Relaxed structures: I4/mmm NbPd3(112) on F-43m BAs(110)

3 cells of NbPd3(112) on 5 of BAs(110), with [11-1] along [001]; the film is strained by +2.2% and −1.5% in the plane and −0.1% along its normal. The learned potential PET-MAD placed the film on the substrate, for up to three pairs of terminations. DFT then relaxed up to 6 Å on each side of the interface, with the rest of the substrate held and the rest of the film rigid, and the same atoms of each slab alone.

The interface (70 As, 70 B, 18 Nb and 54 Pd atoms), relaxed in r2SCAN+rVV10:
212
Lattice="0 4.7805 0 -16.9015 0 0 0 0 50.4" pbc="T T F"
As -13.525 1.116 7.476
As -10.144 1.116 7.476
As -6.764 1.116 7.476
As -3.384 1.116 7.476
As -0.004 1.116 7.476
B -15.214 2.119 8.002
B -11.834 2.119 8.002
B -8.454 2.119 8.002
B -5.073 2.119 8.002
B -1.693 2.119 8.002
As -15.211 3.611 9.317
As -11.831 3.611 9.317
As -8.451 3.611 9.317
As -5.071 3.611 9.317
As -1.69 3.611 9.317
B -13.522 4.776 9.301
B -10.142 4.776 9.301
B -6.762 4.776 9.301
B -3.381 4.776 9.301
B -0.001 4.776 9.301
As -16.899 1.188 11.003
As -13.519 1.188 11.003
As -10.138 1.188 11.003
As -6.758 1.188 11.003
As -3.378 1.188 11.003
B -15.209 2.383 11.02
B -11.828 2.383 11.02
B -8.448 2.383 11.02
B -5.068 2.383 11.02
B -1.688 2.383 11.02
B -13.521 0 12.695
B -10.141 0 12.695
B -6.761 0 12.695
B -3.38 0 12.695
B 0 0 12.695
As -15.211 3.585 12.695
As -11.831 3.585 12.695
As -8.451 3.585 12.695
As -5.07 3.585 12.695
As -1.69 3.585 12.695
As -13.521 1.195 14.385
As -10.141 1.195 14.385
As -6.761 1.195 14.385
As -3.38 1.195 14.385
As 0 1.195 14.385
B -15.211 2.39 14.385
B -11.831 2.39 14.385
B -8.451 2.39 14.385
B -5.07 2.39 14.385
B -1.69 2.39 14.385
B -13.521 0 16.075
B -10.141 0 16.075
B -6.761 0 16.075
B -3.38 0 16.075
B 0 0 16.075
As -15.211 3.585 16.075
As -11.831 3.585 16.075
As -8.451 3.585 16.075
As -5.07 3.585 16.075
As -1.69 3.585 16.075
As -13.521 1.195 17.765
As -10.141 1.195 17.765
As -6.761 1.195 17.765
As -3.38 1.195 17.765
As 0 1.195 17.765
B -15.211 2.39 17.765
B -11.831 2.39 17.765
B -8.451 2.39 17.765
B -5.07 2.39 17.765
B -1.69 2.39 17.765
B -13.521 0 19.456
B -10.141 0 19.456
B -6.761 0 19.456
B -3.38 0 19.456
B 0 0 19.456
As -15.211 3.585 19.456
As -11.831 3.585 19.456
As -8.451 3.585 19.456
As -5.07 3.585 19.456
As -1.69 3.585 19.456
As -13.521 1.195 21.146
As -10.141 1.195 21.146
As -6.761 1.195 21.146
As -3.38 1.195 21.146
As 0 1.195 21.146
B -15.211 2.39 21.146
B -11.831 2.39 21.146
B -8.451 2.39 21.146
B -5.07 2.39 21.146
B -1.69 2.39 21.146
B -13.521 0 22.836
B -10.141 0 22.836
B -6.761 0 22.836
B -3.38 0 22.836
B 0 0 22.836
As -15.211 3.585 22.836
As -11.831 3.585 22.836
As -8.451 3.585 22.836
As -5.07 3.585 22.836
As -1.69 3.585 22.836
As -13.521 1.195 24.526
As -10.141 1.195 24.526
As -6.761 1.195 24.526
As -3.38 1.195 24.526
As 0 1.195 24.526
B -15.211 2.39 24.526
B -11.831 2.39 24.526
B -8.451 2.39 24.526
B -5.07 2.39 24.526
B -1.69 2.39 24.526
B -10.141 0.004 26.207
As -15.215 3.578 26.218
As -11.831 3.596 26.193
As -8.451 3.596 26.193
As -5.067 3.578 26.218
As -1.69 3.576 26.216
B -13.524 4.775 26.201
B -6.758 4.775 26.201
B -3.381 4.773 26.241
B 0.001 4.773 26.241
B -11.835 2.381 27.842
B -8.447 2.381 27.842
As -13.508 1.198 27.877
As -10.141 1.217 27.889
As -6.774 1.198 27.877
B -1.691 2.331 27.861
B -15.21 2.353 27.885
B -5.072 2.353 27.884
As -16.893 1.159 27.98
As -3.39 1.159 27.98
B -13.518 0.051 29.517
B -6.762 0.053 29.521
As -11.776 3.549 29.529
As -8.508 3.549 29.53
As -1.69 3.467 29.549
B -10.142 4.774 29.5
As -15.127 3.551 29.564
As -5.155 3.55 29.563
B -16.879 4.775 29.729
B -3.404 4.775 29.73
Pd -14.375 2.097 31.54
Pd -5.916 2.095 31.536
Pd -11.593 2.056 31.579
Pd -8.697 2.056 31.579
Pd -3.06 2.078 31.56
Pd -0.329 2.078 31.56
Pd -10.146 4.508 31.622
Nb -13.012 4.502 31.679
Nb -7.279 4.499 31.68
Pd -15.873 4.554 31.734
Pd -4.416 4.553 31.733
Nb -1.694 4.58 31.78
Pd -12.99 1.295 33.844
Nb -10.145 1.272 33.834
Pd -7.299 1.295 33.843
Nb -15.781 1.3 33.874
Nb -4.509 1.3 33.874
Pd -1.694 1.324 33.916
Pd -11.551 3.643 33.893
Pd -8.739 3.643 33.893
Pd -14.389 3.663 33.882
Pd -5.901 3.662 33.88
Pd -3.08 3.655 33.937
Pd -0.308 3.656 33.937
Pd -14.368 0.46 36.128
Pd -11.554 0.462 36.122
Pd -8.736 0.462 36.122
Pd -5.922 0.46 36.128
Pd -3.111 0.464 36.152
Pd -0.278 0.464 36.152
Nb -12.957 2.847 36.165
Pd -10.145 2.85 36.151
Nb -7.333 2.847 36.165
Pd -15.771 2.852 36.163
Pd -4.519 2.852 36.163
Nb -1.694 2.853 36.197
Pd -14.372 2.002 38.395
Pd -11.552 2.002 38.396
Pd -8.738 2.002 38.395
Pd -5.918 2.002 38.396
Pd -3.104 2.002 38.395
Pd -0.284 2.002 38.396
Nb -15.779 4.393 38.394
Pd -12.962 4.392 38.394
Nb -10.145 4.393 38.394
Pd -7.328 4.392 38.394
Nb -4.511 4.393 38.394
Pd -1.695 4.392 38.394
Pd -14.368 3.563 40.638
Pd -11.555 3.565 40.638
Pd -8.734 3.563 40.638
Pd -5.921 3.565 40.638
Pd -3.1 3.563 40.638
Pd -0.287 3.565 40.638
Pd -15.78 1.153 40.656
Nb -12.963 1.192 40.741
Pd -10.147 1.153 40.656
Nb -7.329 1.192 40.741
Pd -4.513 1.153 40.656
Nb -1.696 1.192 40.741
Nb -15.779 2.706 42.731
Nb -10.145 2.706 42.731
Nb -4.511 2.706 42.731
Pd -14.371 0.384 42.907
Pd -11.552 0.383 42.908
Pd -8.737 0.384 42.907
Pd -5.918 0.383 42.908
Pd -3.103 0.384 42.907
Pd -0.284 0.383 42.908
Pd -12.963 2.733 42.948
Pd -7.329 2.733 42.948
Pd -1.695 2.733 42.948

The strained slab of I4/mmm NbPd3(112) alone (18 Nb and 54 Pd atoms), relaxed in r2SCAN+rVV10:
72
Lattice="0 4.7805 0 -16.9015 0 0 0 0 25.6" pbc="T T F"
Pd -15.778 4.475 7.109
Pd -10.144 4.475 7.109
Pd -4.51 4.476 7.109
Pd -14.386 2.039 7.162
Pd -11.535 2.039 7.162
Pd -8.753 2.038 7.162
Pd -5.901 2.039 7.162
Pd -3.119 2.038 7.162
Pd -0.267 2.039 7.162
Nb -12.96 4.459 7.34
Nb -7.327 4.459 7.34
Nb -1.693 4.459 7.339
Nb -15.777 1.22 9.318
Nb -10.144 1.22 9.317
Nb -4.51 1.22 9.318
Pd -12.96 1.252 9.42
Pd -7.327 1.252 9.42
Pd -1.693 1.252 9.42
Pd -14.377 3.638 9.436
Pd -11.544 3.638 9.436
Pd -8.743 3.638 9.436
Pd -5.91 3.638 9.436
Pd -3.11 3.638 9.436
Pd -0.276 3.638 9.436
Pd -14.377 0.412 11.673
Pd -11.545 0.412 11.674
Pd -8.743 0.412 11.673
Pd -5.911 0.412 11.674
Pd -3.109 0.412 11.674
Pd -0.278 0.412 11.674
Pd -15.778 2.794 11.681
Nb -12.96 2.805 11.707
Pd -10.144 2.794 11.681
Nb -7.326 2.805 11.707
Pd -4.51 2.794 11.681
Nb -1.692 2.805 11.707
Pd -14.37 1.952 13.923
Pd -11.551 1.952 13.924
Pd -8.737 1.952 13.923
Pd -5.917 1.952 13.924
Pd -3.103 1.952 13.923
Pd -0.283 1.952 13.924
Nb -15.778 4.343 13.922
Pd -12.961 4.342 13.922
Nb -10.144 4.343 13.922
Pd -7.327 4.342 13.922
Nb -4.51 4.343 13.922
Pd -1.694 4.342 13.922
Pd -15.779 1.103 16.184
Pd -10.146 1.103 16.184
Pd -4.512 1.103 16.184
Pd -14.367 3.513 16.166
Pd -11.553 3.514 16.166
Pd -8.733 3.513 16.166
Pd -5.92 3.514 16.166
Pd -3.099 3.513 16.166
Pd -0.286 3.514 16.166
Nb -12.962 1.142 16.269
Nb -7.328 1.142 16.269
Nb -1.694 1.142 16.269
Nb -15.778 2.656 18.259
Nb -10.144 2.656 18.259
Nb -4.51 2.656 18.259
Pd -14.37 0.333 18.435
Pd -11.551 0.332 18.436
Pd -8.736 0.333 18.435
Pd -5.917 0.332 18.436
Pd -3.102 0.333 18.435
Pd -0.283 0.332 18.436
Pd -12.962 2.683 18.476
Pd -7.328 2.683 18.476
Pd -1.694 2.683 18.476
